Relaxed structures: P63/mmc NbSe2(0001) on Fm-3m TiN(100)

7 cells of NbSe2(0001) on 8 of TiN(100), with [1-100] along [011]; the film is strained by −0.3% and −1.3% in the plane and +0.5% along its normal. The learned potential PET-MAD placed the film on the substrate, for up to three pairs of terminations. DFT then relaxed up to 6 Å on each side of the interface, with the rest of the substrate held and the rest of the film rigid, and the same atoms of each slab alone.

The interface (48 N, 14 Nb, 28 Se and 48 Ti atoms), relaxed in r2SCAN+rVV10:
138
Lattice="-5.9858 0 0 -2.9929 -11.9716 0 0 0 36" pbc="T T F"
N -5.984 -8.979 6.566
N -2.991 -8.979 6.566
N -5.984 -5.986 6.566
N -2.991 -5.986 6.566
N -5.984 -2.993 6.566
N -2.991 -2.993 6.566
N -5.984 0 6.566
N -2.991 0 6.566
Ti -7.482 -10.478 6.748
Ti -4.489 -10.478 6.748
Ti -7.482 -7.485 6.748
Ti -4.489 -7.485 6.748
Ti -4.489 -4.492 6.748
Ti -1.496 -4.492 6.748
Ti -4.489 -1.499 6.748
Ti -1.496 -1.499 6.748
N -7.482 -10.477 8.729
N -4.49 -10.477 8.729
Ti -5.988 -8.981 8.749
Ti -2.995 -8.981 8.749
N -7.482 -7.484 8.729
N -4.49 -7.484 8.729
Ti -5.988 -5.988 8.749
Ti -2.995 -5.988 8.749
N -4.49 -4.491 8.729
N -1.497 -4.491 8.729
Ti -5.988 -2.995 8.749
Ti -2.995 -2.995 8.749
N -4.49 -1.498 8.729
N -1.497 -1.498 8.729
Ti -2.995 -0.002 8.749
Ti -0.002 -0.002 8.749
Ti -7.485 -10.475 10.829
Ti -4.492 -10.475 10.829
Ti -7.485 -7.482 10.829
Ti -4.492 -7.482 10.829
Ti -4.492 -4.49 10.829
Ti -1.499 -4.49 10.829
Ti -4.492 -1.497 10.829
Ti -1.499 -1.497 10.829
N -5.986 -8.98 10.859
N -2.993 -8.98 10.859
N -5.986 -5.987 10.859
N -2.993 -5.987 10.859
N -5.986 -2.994 10.859
N -2.993 -2.994 10.859
N -2.993 -0.001 10.859
N -0.001 -0.001 10.859
N -7.486 -10.476 12.938
N -4.493 -10.477 12.938
N -7.487 -7.483 12.934
N -4.492 -7.483 12.934
N -4.493 -4.488 12.937
N -1.5 -4.489 12.938
N -4.493 -1.497 12.941
N -1.5 -1.497 12.942
Ti -5.99 -11.969 12.986
Ti -5.989 -8.978 12.986
Ti -2.997 -8.983 12.977
Ti -5.989 -5.987 12.986
Ti -2.997 -5.984 12.976
Ti -5.989 -2.996 12.986
Ti -2.996 -2.989 12.983
Ti -0.004 -0.005 12.984
N -5.992 -11.969 15.106
Ti -7.495 -10.479 15.063
Ti -4.487 -10.479 15.062
N -5.992 -8.978 15.103
N -2.999 -8.983 15.084
Ti -7.501 -7.483 15.054
Ti -4.481 -7.484 15.052
N -5.992 -5.987 15.102
N -2.999 -5.984 15.082
Ti -4.486 -4.487 15.06
Ti -1.51 -4.486 15.061
N -5.992 -2.996 15.106
N -2.999 -2.989 15.097
Ti -4.494 -1.497 15.069
Ti -1.502 -1.496 15.069
N -0.006 -0.005 15.099
N -7.5 -10.472 17.142
N -4.491 -10.469 17.142
Ti -5.993 -8.941 17.122
N -7.508 -7.482 17.125
N -4.483 -7.482 17.127
Ti -5.993 -6.015 17.116
N -4.489 -4.497 17.139
N -1.516 -4.494 17.139
Ti -5.996 -11.903 17.159
Ti -3 -9.002 17.159
Ti -3 -5.97 17.157
Ti -5.995 -3.061 17.155
Ti -3.002 -2.94 17.166
N -4.499 -1.5 17.152
N -1.507 -1.495 17.152
Ti -5.995 -0.058 17.167
Se -6.008 -11.011 19.834
Se -2.997 -9.202 19.838
Se -6.021 -7.523 19.807
Se -2.995 -5.82 19.836
Se -6.011 -4.019 19.829
Se -3.006 -2.44 19.85
Se -6.001 -0.611 19.851
Nb -7.965 -10.919 21.525
Nb -5.023 -9.232 21.487
Nb -1.974 -7.513 21.512
Nb -5.026 -5.798 21.48
Nb -1.978 -4.106 21.522
Nb -4.997 -2.362 21.523
Nb -2.001 -0.693 21.526
Se -3.025 -9.211 23.143
Se -3.028 -5.814 23.138
Se -5.984 -10.94 23.168
Se -5.984 -7.513 23.156
Se -5.983 -4.09 23.165
Se -3.005 -2.405 23.168
Se -5.995 -0.652 23.17
Se -4.013 -10.92 26.162
Se -7.006 -9.21 26.162
Se -4.013 -7.499 26.162
Se -7.006 -5.789 26.162
Se -4.013 -4.079 26.162
Se -1.02 -2.369 26.162
Se -4.013 -0.658 26.162
Nb -8.009 -10.92 27.821
Nb -5.016 -9.21 27.821
Nb -2.023 -7.5 27.821
Nb -5.016 -5.79 27.821
Nb -2.023 -4.079 27.821
Nb -5.016 -2.369 27.821
Nb -2.023 -0.659 27.821
Se -4.015 -10.92 29.5
Se -7.008 -9.21 29.5
Se -4.015 -7.499 29.5
Se -7.008 -5.789 29.5
Se -4.015 -4.079 29.5
Se -1.022 -2.369 29.5
Se -4.015 -0.658 29.5

The strained slab of P63/mmc NbSe2(0001) alone (14 Nb and 28 Se atoms), relaxed in r2SCAN+rVV10:
42
Lattice="-5.9858 0 0 -2.9929 -11.9716 0 0 0 23.04" pbc="T T F"
Se -6.033 -10.933 6.713
Se -3.041 -9.223 6.713
Se -6.034 -7.512 6.71
Se -3.04 -5.802 6.711
Se -6.032 -4.091 6.711
Se -3.04 -2.38 6.712
Se -6.034 -0.671 6.712
Nb -8.022 -10.932 8.391
Nb -5.031 -9.222 8.39
Nb -2.039 -7.512 8.389
Nb -5.032 -5.803 8.389
Nb -2.035 -4.089 8.389
Nb -5.033 -2.379 8.391
Nb -2.038 -0.672 8.391
Se -6.034 -10.934 10.048
Se -3.042 -9.224 10.047
Se -6.035 -7.514 10.047
Se -3.042 -5.802 10.046
Se -6.033 -4.093 10.048
Se -3.042 -2.383 10.047
Se -6.035 -0.671 10.048
Se -4.038 -10.919 12.992
Se -7.031 -9.209 12.992
Se -4.038 -7.499 12.992
Se -7.031 -5.788 12.992
Se -4.038 -4.078 12.992
Se -1.045 -2.368 12.992
Se -4.038 -0.658 12.992
Nb -8.033 -10.92 14.65
Nb -5.04 -9.21 14.65
Nb -2.047 -7.499 14.65
Nb -5.04 -5.789 14.65
Nb -2.047 -4.079 14.65
Nb -5.04 -2.369 14.65
Nb -2.047 -0.658 14.65
Se -4.04 -10.919 16.33
Se -7.032 -9.209 16.33
Se -4.04 -7.499 16.33
Se -7.032 -5.788 16.33
Se -4.04 -4.078 16.33
Se -1.047 -2.368 16.33
Se -4.04 -0.658 16.33
